Relaxed surfaces of NTa2Zn2 (P-3m1)

Miller indices refer to the conventional cell with roughly a = 3.1 Å, c = 8.8 Å. A slab's termination, or an adsorbate's site, needn't be the most stable one. Unless it was free, the lattice is the bulk crystal's, which may come from another functional.

A (0001) slab (2 N, 4 Ta and 4 Zn atoms), relaxed in r2SCAN:
10
Lattice="2.949 0 0 -1.4745 2.5539 0 0 0 31.3314" pbc="T T F"
Zn 0 1.703 7.5
Ta 1.475 0.851 9.706
N 0 0 11.075
Ta 0 1.703 12.438
Zn 1.475 0.851 14.666
Zn 0 1.703 16.665
Ta 1.475 0.851 18.894
N 0 0 20.257
Ta 0 1.703 21.626
Zn 1.475 0.851 23.832
